Relaxed structures from a DFT study of these cases:
- an O vacancy with added N near the interface of amorphous Al2O3 on amorphous InGa3Zn2O8
- an O vacancy near the interface of amorphous Al2O3 on amorphous InGa3Zn2O8

They can include metastable forms and reference structures, such as a clean host or a free molecule. Learned potentials proposed many of the starting structures, and made any amorphous part.

A periodic cell (Al52Ga30In10NO157Zn20, charge +2, net moment 1 μB), relaxed in r2SCAN:
270
Lattice="11 0 0 0 11 0 0 0 25.3497" pbc="T T T"
Ga 8.267 3.923 0.246
O 7.843 9.372 0.205
O 0.285 9.89 0.284
In 2.511 3.84 0.36
O 5.487 7.094 0.414
Zn 7.505 0.317 0.636
Zn 3.651 0.647 0.699
Ga 5.507 5.204 0.917
Ga 9.563 9.092 0.925
Ga 3.391 7.266 1.004
O 8.867 5.494 1.081
O 5.882 3.225 1.153
O 3.645 5.396 1.156
O 1.488 7.699 1.211
In 10.934 6.177 1.266
O 8.959 2.845 1.594
O 3.036 2.286 1.66
Zn 10.902 2.873 1.674
O 3.285 10.085 1.742
O 0.366 1.003 1.753
Zn 1.438 9.67 1.906
O 6.247 0.375 2.145
O 8.969 10.562 2.109
O 0.695 4.472 2.345
O 9.817 7.788 2.326
Ga 6.027 2.119 2.591
O 5.968 5.546 2.747
Zn 8.235 6.406 2.724
O 3.924 7.769 2.75
O 7.172 8.023 2.928
Ga 10.279 0.378 3.129
Zn 8.683 3.669 3.279
Ga 2.803 2.018 3.44
Ga 5.593 7.3 3.388
In 7.262 10.02 3.413
Ga 3.836 9.884 3.464
O 0.352 9.826 3.59
O 4.632 2.567 3.833
O 7.25 2.461 3.934
Zn 4.729 4.603 3.862
O 0.905 6.725 3.875
Ga 10.659 8.072 3.956
O 2.844 0.357 4.143
Ga 1.226 4.821 4.075
O 9.975 1.846 4.26
O 8.676 5.262 4.269
Zn 2.746 7.144 4.286
O 5.413 9.736 4.381
O 1.732 2.96 4.557
O 3.078 5.231 4.675
O 8.594 10.671 4.916
O 2.946 8.908 5.014
Zn 1.575 10.332 5.122
Ga 8.276 1.515 5.193
O 5.191 7.218 5.203
Ga 5.465 2.478 5.536
O 5.874 4.292 5.592
O 9.957 7.986 5.619
Zn 10.685 2.893 5.826
O 0.479 4.697 5.819
Ga 4.601 8.841 5.981
O 6.618 1.172 6.122
In 7.782 5.005 6.177
Zn 4.777 5.839 6.424
O 8.725 2.878 6.469
In 2.406 3.872 6.517
Zn 10.684 6.322 6.577
O 4.023 2.456 6.714
In 9.046 9.559 6.672
O 0.5 10.283 6.673
O 4.483 10.442 6.98
O 7.019 9.159 7.219
O 0.917 2.452 7.411
O 1.27 7.052 7.45
Ga 6.258 10.819 7.369
O 9.125 5.748 7.496
Zn 1.465 0.583 7.719
O 6.273 6 7.698
O 3.603 5.091 7.76
O 4.164 8.036 7.8
Ga 0.768 8.737 7.764
O 8.787 0.262 8.069
Ga 4.387 1.92 8.425
In 7.983 2.235 8.425
O 10.01 8.8 8.438
Zn 2.82 6.707 8.648
O 6.075 1.172 8.693
Ga 3.796 9.784 8.661
In 6.122 7.82 8.803
O 3.086 0.739 8.875
O 1.958 9.523 8.881
Ga 5.413 4.821 8.975
O 7.081 3.974 9.145
Ga 0.317 2.746 9.171
Zn 8.703 5.124 9.255
O 9.594 3.218 9.513
O 5.417 9.704 9.623
O 0.195 0.899 9.691
O 4.451 3.277 9.668
O 1.578 3.961 9.769
Ga 9.544 10.964 9.757
Ga 9.391 7.921 9.924
O 4.87 6.268 10.049
O 7.656 7.377 10.142
Zn 1.813 0.019 10.326
O 9.953 6.243 10.384
Zn 6.255 0.238 10.51
O 8.17 0.979 10.607
O 2.083 6.898 10.571
Ga 3.005 3.309 10.786
O 9.887 9.505 10.919
In 0.684 5.442 11.094
O 2.933 9.82 11.284
O 2.411 1.722 11.508
In 9.067 2.631 11.635
Ga 4.399 6.157 11.808
Ga 2.214 8.265 11.82
O 10.989 3.573 11.927
Zn 7.733 6.356 11.906
O 5.348 0.878 12.129
O 3.459 4.516 12.125
O 8.161 4.415 12.247
Zn 3.602 0.184 12.462
Ga 1.075 1.603 12.818
O 5.954 5.976 12.761
O 8.428 8.11 12.847
Ga 9.977 9.186 12.753
O 10.268 1.226 12.852
O 3.562 7.482 12.868
O 0.683 8.355 12.974
O 0.599 5.735 13.274
O 1.912 0.081 13.499
Ga 6.384 1.093 13.589
Al 0.152 4.102 13.607
O 7.901 2.162 13.751
Zn 3.829 4.062 13.907
O 1.408 2.944 14.043
Al 8.058 4.142 13.988
Ga 7.377 8.711 14.208
Al 0.684 7.133 14.31
O 9.773 10.083 14.335
O 6.915 10.443 14.254
Al 6.081 6.012 14.532
O 7.929 5.991 14.512
Ga 9.54 1.012 14.603
O 9.721 3.966 14.576
Al 3.759 7.551 14.675
O 4.283 5.774 14.941
O 5.825 7.778 14.911
O 3.375 9.3 15.13
O 5.362 1.061 15.21
O 5.505 3.377 15.156
O 2.136 6.854 15.243
Al 2.091 10.57 15.152
N 6.518 4.22 15.32
O 10.374 7.524 15.416
O 3.19 3.533 15.699
O 2.641 1.138 15.828
O 10.722 1.941 15.906
Al 1.503 2.582 15.876
Al 8.822 6.718 15.856
Al 6.651 0.08 16.034
Al 2.612 5.261 15.98
O 8.169 8.445 15.972
Al 9.979 9.258 15.969
O 8.494 0.328 16.084
Al 4.216 2.089 16.1
O 0.712 9.898 16.066
O 0.901 4.352 16.208
Al 10.083 3.716 16.374
O 5.741 9.769 16.694
O 8.363 3.047 16.758
O 9.224 5.304 16.834
Al 4.06 9.416 16.783
Al 6.275 8.045 16.857
O 6.926 6.359 17.031
Al 7.513 4.601 17.073
O 4.29 7.712 17.148
Al 8.395 1.472 17.423
O 2.897 10.325 17.62
O 6.728 1.058 17.658
O 2.769 5.403 17.707
Al 1.168 9.665 17.802
O 4.281 1.831 17.876
O 1.665 2.5 17.855
O 10.279 9.178 18.089
O 10.441 3.504 18.231
O 1.536 7.989 18.204
Al 2.699 1.005 18.347
Al 1.316 4.378 18.285
Al 3.053 7.059 18.285
O 6.837 8.389 18.516
O 0.899 0.229 18.621
O 0.261 5.758 18.612
O 9.461 0.962 18.665
Al 0.035 1.871 18.669
O 7.629 4.764 18.883
Al 9.591 5.071 18.918
Al 7.363 6.728 18.904
Al 5.671 1.599 18.96
O 9.107 6.873 19.015
Al 10.862 7.444 18.965
Al 9.586 10.32 19.378
O 4.641 9.168 19.736
Al 6.369 9.621 19.75
O 3.556 6.75 19.928
O 2.981 0.682 20.073
O 6.238 2.853 20.092
O 1.954 4.199 20.066
O 6.072 6.339 20.075
O 5.979 0.412 20.218
O 8.093 9.999 20.166
O 0.5 1.892 20.365
Al 1.15 0.145 20.524
Al 6.253 4.613 20.491
O 1.923 9.485 20.527
O 9.834 4.724 20.651
O 0.177 7.411 20.72
Al 3.586 10.095 20.822
O 10.505 10.402 20.841
Al 3.01 5.392 20.855
Al 4.973 7.612 20.861
Al 1.391 3.016 21.277
O 4.466 4.469 21.324
O 6.406 8.677 21.387
Al 6.755 1.631 21.468
Al 0.096 5.764 21.549
Al 1.687 8.051 21.587
O 8.399 2.349 21.941
O 3.58 8.4 21.941
Al 7.793 9.613 21.883
O 7.277 4.849 21.988
O 1.876 6.198 21.954
Al 8.945 4.189 22.091
O 1.174 0.285 22.33
O 2.725 2.461 22.333
O 0.454 3.979 22.388
O 4.033 10.932 22.456
O 7.083 0.102 22.647
Al 4.244 3.293 22.612
Al 10.73 10.186 22.625
O 5.718 2.352 22.768
O 9.847 5.939 22.845
O 5.145 6.622 22.814
O 9.199 9.063 22.778
Al 2.614 0.813 23.063
O 0.835 8.75 23.079
Al 6.609 5.817 23.317
Al 4.251 7.977 23.504
Al 5.478 10.843 23.482
Al 8.823 1.759 23.567
Al 9.33 7.446 23.559
O 10.098 0.563 23.916
O 9.325 3.593 23.939
O 7.616 7.138 23.953
Al 0.086 4.011 24.075
O 5.479 9.166 24.081
O 4.162 3.512 24.372
O 2.931 7.946 24.645
O 2.207 0.566 24.729
Al 5.788 2.594 24.704
O 6.641 4.62 24.702
O 7.583 1.934 24.831
Al 1.096 8.352 24.811
O 5.206 0.866 24.897
O 0.957 5.199 25.008
O 10.301 7.686 25.025
Al 6.649 8.208 25.021
O 0.617 2.633 25.079
Al 0.498 0.756 25.247

A periodic cell (Al52Ga30In10NO157Zn20, charge +4, net moment 1 μB), relaxed in r2SCAN:
270
Lattice="11 0 0 0 11 0 0 0 25.3497" pbc="T T T"
O 7.87 9.399 0.213
Ga 8.302 3.928 0.254
O 0.316 9.917 0.3
In 2.558 3.871 0.367
O 5.53 7.119 0.44
Zn 7.477 0.329 0.612
Zn 3.676 0.66 0.687
Ga 5.55 5.227 0.93
Ga 9.597 9.124 0.918
Ga 3.43 7.289 1.017
O 8.899 5.507 1.083
O 5.923 3.244 1.169
O 3.687 5.418 1.188
In 10.958 6.205 1.231
O 1.524 7.72 1.222
O 8.997 2.859 1.613
O 3.07 2.302 1.652
Zn 10.941 2.912 1.665
O 0.416 1.041 1.76
O 3.319 10.113 1.758
Zn 1.477 9.675 1.907
O 8.998 10.579 2.121
O 6.263 0.401 2.155
O 0.712 4.522 2.347
O 9.845 7.808 2.315
Ga 6.038 2.142 2.607
Zn 8.273 6.418 2.715
O 6.005 5.553 2.771
O 3.968 7.796 2.77
O 7.216 8.029 2.972
Ga 10.311 0.418 3.101
Zn 8.694 3.675 3.284
Ga 2.81 2.042 3.425
Ga 5.632 7.303 3.404
In 7.294 10.037 3.388
Ga 3.89 9.92 3.471
O 0.371 9.857 3.584
O 4.635 2.607 3.84
Zn 4.724 4.633 3.852
O 0.927 6.779 3.938
Ga 10.67 8.114 3.942
O 7.237 2.487 3.983
Ga 1.234 4.875 4.068
O 2.901 0.397 4.16
O 9.959 1.845 4.267
O 8.715 5.271 4.278
Zn 2.778 7.189 4.29
O 5.461 9.792 4.404
O 1.729 2.99 4.542
O 3.089 5.264 4.702
O 3.007 8.938 5.041
O 8.537 10.695 4.962
Zn 1.617 10.336 5.067
Ga 8.273 1.537 5.226
O 5.244 7.24 5.23
Ga 5.463 2.504 5.535
O 5.868 4.32 5.631
O 9.957 8.039 5.615
Zn 10.711 2.909 5.751
O 0.474 4.725 5.813
Ga 4.691 8.885 5.979
O 6.63 1.262 6.236
In 7.793 4.995 6.151
Zn 4.803 5.864 6.448
O 8.75 2.91 6.501
In 2.408 3.91 6.486
Zn 10.624 6.334 6.498
In 8.937 9.528 6.65
O 0.562 10.379 6.64
O 3.994 2.467 6.706
O 4.507 10.46 7.024
O 6.932 9.127 7.217
O 0.895 2.47 7.365
O 1.128 7.12 7.445
Ga 6.293 10.846 7.43
Zn 1.616 0.678 7.529
O 9.071 5.829 7.503
Ga 0.749 8.848 7.695
O 3.569 5.129 7.783
O 6.239 5.994 7.791
O 4.167 8.028 7.82
O 8.596 0.233 8.084
Ga 4.36 1.903 8.404
In 7.902 2.247 8.415
Zn 2.722 6.782 8.421
O 10.011 8.978 8.45
Ga 3.79 9.768 8.665
O 6.015 1.17 8.773
O 3.031 0.74 8.852
In 6.101 7.821 8.857
O 1.973 9.424 8.905
Ga 5.368 4.814 9.018
Ga 0.192 2.679 9.078
O 7.024 3.953 9.223
Zn 8.653 5.104 9.21
O 9.522 3.226 9.554
O 4.338 3.275 9.643
O 0.065 0.887 9.71
O 1.391 3.924 9.744
O 5.365 9.676 9.692
Ga 9.447 10.921 9.747
Ga 9.457 7.962 9.851
O 7.713 7.492 10.13
O 5.001 6.197 10.246
Zn 1.698 10.967 10.224
O 9.946 6.281 10.427
Zn 6.191 0.227 10.566
O 8.119 0.945 10.658
Ga 2.833 3.21 10.662
O 2.067 6.838 10.665
O 9.842 9.485 10.985
In 0.578 5.29 11.185
O 2.799 9.832 11.303
O 2.296 1.652 11.458
Ga 3.685 6.195 11.46
In 9.036 2.592 11.662
Zn 8.162 6.468 11.764
Ga 2.074 8.332 11.9
O 5.712 4.147 11.971
O 3.054 4.512 12.006
O 10.972 3.418 12.139
O 5.224 0.884 12.151
O 8.324 4.639 12.189
Zn 3.483 0.189 12.469
Ga 0.936 1.574 12.758
O 3.525 7.462 12.812
Ga 9.88 9.167 12.82
O 10.138 1.114 12.993
O 8.35 8.035 12.999
O 0.572 8.3 13.02
N 5.57 3.896 13.08
O 0.579 5.672 13.29
O 7.607 2.451 13.444
O 1.819 0.08 13.541
Ga 6.296 1.164 13.574
Zn 3.35 3.744 13.73
Al 0.254 4.062 13.887
Al 8.094 4.149 13.852
O 1.562 2.805 14.012
Al 0.635 7.063 14.346
Ga 7.194 8.721 14.268
O 6.746 10.489 14.27
O 9.744 9.933 14.486
O 9.658 3.936 14.593
Al 3.784 7.507 14.598
O 7.49 5.569 14.743
Ga 9.75 0.806 14.797
O 4.202 5.696 14.902
O 5.745 7.655 14.945
O 3.402 9.271 15.072
O 2.132 6.871 15.216
Al 2.063 10.509 15.172
O 5.555 1.532 15.284
O 10.251 7.321 15.409
Al 5.854 5.787 15.556
O 3.308 3.476 15.662
O 0.894 4.344 15.803
O 10.768 1.938 15.935
Al 1.604 2.516 15.91
Al 2.594 5.245 15.909
Al 8.646 6.574 15.853
Al 6.571 0.22 16.05
O 8.386 0.453 16.026
O 8.083 8.346 15.975
O 2.452 0.969 16.084
Al 10.03 9.026 16.071
O 0.746 9.685 16.058
Al 4.784 2.742 16.362
Al 10.014 3.687 16.385
O 5.862 4.161 16.477
Al 4.078 9.348 16.722
O 5.742 9.812 16.652
O 8.301 3.02 16.759
O 9.138 5.259 16.898
Al 6.362 8.152 16.945
O 6.863 6.376 17.046
O 4.362 7.668 17.179
Al 7.449 4.476 17.29
Al 8.343 1.464 17.473
O 2.755 5.374 17.646
O 2.969 10.174 17.678
O 6.692 1.028 17.759
O 1.684 2.631 17.822
Al 1.236 9.618 17.814
O 4.325 1.967 17.889
Al 2.746 0.984 18.082
O 10.279 9.137 18.053
O 10.413 3.487 18.188
O 1.55 7.93 18.213
Al 3.086 7.027 18.29
O 0.949 0.25 18.5
Al 1.435 4.372 18.451
O 9.499 0.93 18.611
Al 0.066 1.869 18.6
O 0.299 5.705 18.584
O 6.944 8.429 18.57
Al 9.633 5.051 18.945
O 7.665 4.801 19.016
Al 7.425 6.765 19.03
O 9.166 6.863 19.042
Al 10.923 7.396 18.984
Al 5.603 1.598 19.064
Al 9.613 10.307 19.361
O 4.719 9.157 19.744
Al 6.423 9.657 19.811
O 3.055 0.706 19.902
O 3.585 6.733 19.933
O 6.262 2.863 20.131
O 6.097 6.366 20.122
O 2.031 4.226 20.15
O 8.137 10.064 20.207
O 5.977 0.415 20.304
O 0.564 1.921 20.284
Al 1.233 0.178 20.43
O 1.998 9.51 20.481
Al 6.279 4.627 20.551
O 9.912 4.721 20.67
O 0.263 7.392 20.721
Al 3.654 10.166 20.739
O 10.597 10.395 20.771
Al 5.006 7.645 20.888
Al 3.075 5.427 20.952
Al 1.43 2.985 21.301
O 4.527 4.491 21.376
O 6.472 8.691 21.416
Al 6.806 1.652 21.507
Al 0.169 5.765 21.596
Al 1.758 8.089 21.586
O 3.62 8.407 21.941
Al 7.846 9.643 21.923
O 8.447 2.369 21.953
O 7.329 4.875 22.017
O 1.931 6.229 22.024
Al 8.995 4.211 22.11
O 1.225 0.351 22.246
O 2.789 2.458 22.328
O 0.512 3.973 22.406
O 4.075 10.95 22.418
Al 4.291 3.296 22.641
Al 10.802 10.226 22.574
O 7.138 0.125 22.688
O 5.767 2.367 22.799
O 5.183 6.644 22.839
O 9.276 9.087 22.761
O 9.892 5.953 22.854
Al 2.654 0.809 23.046
O 0.909 8.815 23.068
Al 6.651 5.843 23.341
Al 4.279 7.999 23.513
Al 5.507 10.861 23.474
Al 8.871 1.772 23.577
Al 9.373 7.47 23.553
O 10.165 0.586 23.891
O 9.372 3.607 23.953
O 7.661 7.172 23.957
Al 0.133 4.012 24.089
O 5.506 9.189 24.086
O 4.202 3.523 24.393
O 2.238 0.549 24.705
Al 5.829 2.61 24.723
O 6.678 4.645 24.721
O 2.968 7.974 24.661
O 7.629 1.961 24.845
Al 1.141 8.393 24.806
O 5.251 0.873 24.905
O 1 5.21 25.009
O 10.351 7.718 25.012
Al 6.679 8.231 25.023
O 0.668 2.643 25.091
Al 0.539 0.772 25.246

A periodic cell (Al52Ga30In10NO157Zn20, charge +2, net moment 1 μB), relaxed in r2SCAN:
270
Lattice="11 0 0 0 11 0 0 0 25.3497" pbc="T T T"
O 7.88 9.367 0.203
Ga 8.35 3.936 0.288
O 0.313 9.909 0.296
In 2.555 3.872 0.407
Zn 7.543 0.302 0.633
O 5.599 7.164 0.629
Zn 3.65 0.638 0.673
Ga 5.552 5.215 0.944
Ga 9.602 9.092 0.922
Ga 3.451 7.318 1.016
O 8.971 5.493 1.125
O 5.857 3.18 1.174
O 3.696 5.442 1.157
In 0.011 6.196 1.247
O 1.534 7.724 1.209
O 9.004 2.83 1.615
O 3.041 2.264 1.656
Zn 10.949 2.88 1.686
O 3.314 10.076 1.73
O 0.397 1.005 1.765
Zn 1.462 9.682 1.92
O 6.269 0.341 2.129
O 8.997 10.555 2.115
O 0.796 4.473 2.314
O 9.873 7.793 2.321
Ga 6.032 2.079 2.6
O 6.011 5.495 2.783
Zn 8.319 6.386 2.763
O 3.96 7.788 2.783
Ga 10.302 0.379 3.132
O 7.261 7.981 3.061
Zn 8.698 3.619 3.315
Ga 2.815 1.994 3.435
Ga 5.641 7.263 3.362
In 7.291 10.003 3.41
Ga 3.871 9.854 3.454
O 0.376 9.828 3.602
O 4.641 2.532 3.847
O 7.257 2.412 3.948
Zn 4.764 4.567 3.888
O 0.949 6.72 3.874
Ga 10.703 8.068 3.959
O 2.871 0.332 4.129
Ga 1.264 4.815 4.066
O 9.973 1.837 4.268
O 8.711 5.214 4.302
Zn 2.795 7.131 4.311
O 5.444 9.754 4.387
O 1.742 2.944 4.548
O 3.106 5.208 4.689
O 8.609 10.652 4.932
O 2.984 8.896 5.036
Zn 1.617 10.309 5.118
Ga 8.28 1.488 5.226
O 5.206 7.195 5.187
Ga 5.46 2.43 5.553
O 5.878 4.243 5.622
O 10.013 7.976 5.634
Zn 10.686 2.896 5.807
O 0.497 4.689 5.807
Ga 4.667 8.835 5.969
O 6.63 1.155 6.166
In 7.784 4.97 6.2
Zn 4.787 5.83 6.423
O 8.739 2.852 6.499
In 2.415 3.857 6.512
Zn 10.684 6.285 6.588
O 4.003 2.417 6.719
In 9.022 9.505 6.66
O 0.549 10.28 6.677
O 4.528 10.417 6.998
O 7.003 9.094 7.197
O 0.907 2.435 7.384
Ga 6.309 10.789 7.422
O 9.121 5.74 7.514
O 1.248 7.037 7.477
Zn 1.513 0.601 7.653
O 6.282 5.961 7.694
O 3.607 5.072 7.764
O 4.19 7.997 7.785
Ga 0.781 8.74 7.753
O 8.668 0.202 8.059
Ga 4.372 1.881 8.429
In 7.958 2.212 8.453
O 10.029 8.877 8.47
Zn 2.817 6.705 8.608
Ga 3.817 9.734 8.648
O 6.051 1.153 8.727
O 3.068 0.684 8.848
In 6.139 7.778 8.798
O 1.998 9.396 8.927
Ga 5.413 4.787 8.975
Ga 0.276 2.677 9.135
O 7.08 3.956 9.17
Zn 8.74 5.092 9.288
O 9.582 3.182 9.537
O 0.145 0.824 9.643
O 5.438 9.664 9.625
O 4.416 3.248 9.67
O 1.511 3.898 9.745
Ga 9.494 10.891 9.732
Ga 9.455 7.877 9.906
O 4.923 6.25 10.044
O 7.712 7.334 10.118
O 10.121 6.233 10.263
Zn 1.775 10.946 10.279
Zn 6.233 0.22 10.533
O 8.158 0.956 10.595
Ga 2.937 3.229 10.746
O 2.242 6.782 10.69
O 9.787 9.453 10.968
In 0.703 5.32 11.168
O 2.899 9.796 11.306
O 2.34 1.639 11.437
Ga 4.029 6.115 11.633
In 9.074 2.607 11.658
Zn 7.667 6.377 11.843
Ga 2.182 8.267 11.87
O 5.271 0.885 12.107
O 0.011 3.446 12.052
O 3.153 4.504 12.074
O 8.376 4.601 12.113
Zn 3.536 0.19 12.469
O 5.788 5.542 12.536
Ga 0.992 1.601 12.751
Ga 9.863 9.134 12.794
O 10.196 1.1 12.892
O 3.593 7.478 12.867
O 8.286 8.033 12.963
O 0.6 8.321 12.954
N 5.892 4.406 13.296
O 0.571 5.688 13.27
O 1.867 0.087 13.5
Ga 6.325 1.215 13.531
O 7.798 2.302 13.518
Zn 3.993 4.003 13.765
Al 0.175 4.07 13.798
Al 7.895 4.164 13.762
O 1.424 2.816 14.029
Al 0.638 7.096 14.283
Ga 7.199 8.758 14.253
O 6.681 10.505 14.263
O 9.671 9.989 14.415
O 9.574 3.998 14.536
Ga 9.623 0.927 14.669
Al 3.768 7.559 14.664
O 7.573 5.677 14.774
O 4.178 5.789 15.02
O 5.758 7.713 14.994
O 3.383 9.326 15.094
Al 2.044 10.553 15.136
O 5.543 1.576 15.244
O 2.094 6.912 15.208
O 10.269 7.405 15.352
Al 5.891 5.818 15.493
O 3.294 3.512 15.571
Al 1.551 2.556 15.825
O 0.839 4.373 15.833
Al 2.541 5.245 15.846
Al 8.72 6.617 15.795
O 10.671 1.964 15.923
Al 6.537 0.254 16.015
O 8.35 0.473 15.993
O 8.094 8.373 15.977
Al 9.98 9.112 16.005
O 0.701 9.757 16.01
O 2.412 1.012 16.056
Al 4.758 2.793 16.307
Al 9.991 3.741 16.319
O 5.873 4.182 16.42
Al 4.049 9.419 16.746
O 5.717 9.863 16.674
O 8.296 3.088 16.774
O 9.137 5.334 16.918
Al 6.336 8.177 16.89
O 6.785 6.4 17.088
O 4.277 7.731 17.151
Al 7.429 4.547 17.263
Al 8.338 1.508 17.415
O 2.67 5.389 17.589
O 6.689 1.072 17.745
Al 1.18 9.687 17.75
O 2.923 10.249 17.679
O 4.315 2.024 17.845
O 1.65 2.647 17.775
Al 2.704 1.071 18.014
O 10.225 9.201 18.021
O 10.441 3.568 18.165
Al 2.978 7.043 18.181
O 1.488 8.016 18.198
Al 1.329 4.4 18.377
O 0.894 0.276 18.498
O 6.884 8.466 18.542
O 9.462 0.998 18.6
Al 0.039 1.915 18.56
O 0.266 5.795 18.601
Al 9.601 5.122 18.911
Al 5.599 1.672 19.019
O 7.631 4.846 19.009
Al 7.368 6.795 18.987
Al 10.867 7.481 18.979
O 9.112 6.93 19.065
Al 9.588 10.372 19.332
O 4.668 9.259 19.659
Al 6.4 9.723 19.747
O 2.995 0.848 19.849
O 3.532 6.755 19.807
O 6.257 2.893 20.137
O 1.987 4.239 20.085
O 6.05 6.406 20.123
O 8.096 10.146 20.182
O 5.851 0.453 20.271
O 0.513 1.953 20.257
Al 1.2 0.219 20.41
Al 6.266 4.668 20.557
O 9.884 4.762 20.635
O 2.086 9.604 20.565
Al 3.702 10.392 20.621
O 0.253 7.481 20.712
Al 4.91 7.742 20.657
O 10.587 10.389 20.741
Al 3.039 5.451 20.856
Al 1.41 3.009 21.261
O 4.493 4.544 21.345
O 6.41 8.712 21.335
Al 6.762 1.681 21.52
Al 0.137 5.816 21.539
Al 1.789 8.12 21.57
O 3.672 8.185 21.92
Al 7.794 9.642 21.883
O 8.43 2.368 21.964
O 7.333 4.88 22.025
O 1.89 6.218 21.951
Al 9.016 4.218 22.092
O 1.171 0.425 22.23
O 2.78 2.5 22.312
O 0.445 3.953 22.377
O 4.031 10.936 22.381
O 7.051 0.114 22.635
Al 10.787 10.239 22.552
Al 4.268 3.379 22.659
O 9.239 9.095 22.723
O 5.748 2.437 22.799
O 9.883 5.976 22.821
Al 2.624 0.838 23.023
O 0.919 8.845 23.056
O 5.131 6.389 23.279
Al 6.702 5.771 23.424
Al 9.372 7.485 23.54
Al 4.29 7.868 23.51
Al 5.456 10.787 23.456
Al 8.869 1.79 23.591
O 10.14 0.575 23.893
O 9.37 3.612 23.966
O 7.679 7.15 23.975
O 5.506 9.114 24.045
Al 0.145 3.99 24.078
O 4.184 3.503 24.421
O 2.216 0.538 24.68
Al 5.804 2.559 24.733
O 2.976 7.997 24.656
O 7.611 1.906 24.84
O 6.748 4.61 24.812
Al 1.151 8.406 24.798
O 5.196 0.833 24.854
O 1.01 5.194 24.99
O 10.365 7.714 24.992
Al 6.675 8.198 25.036
O 0.652 2.623 25.093
Al 0.524 0.758 25.246
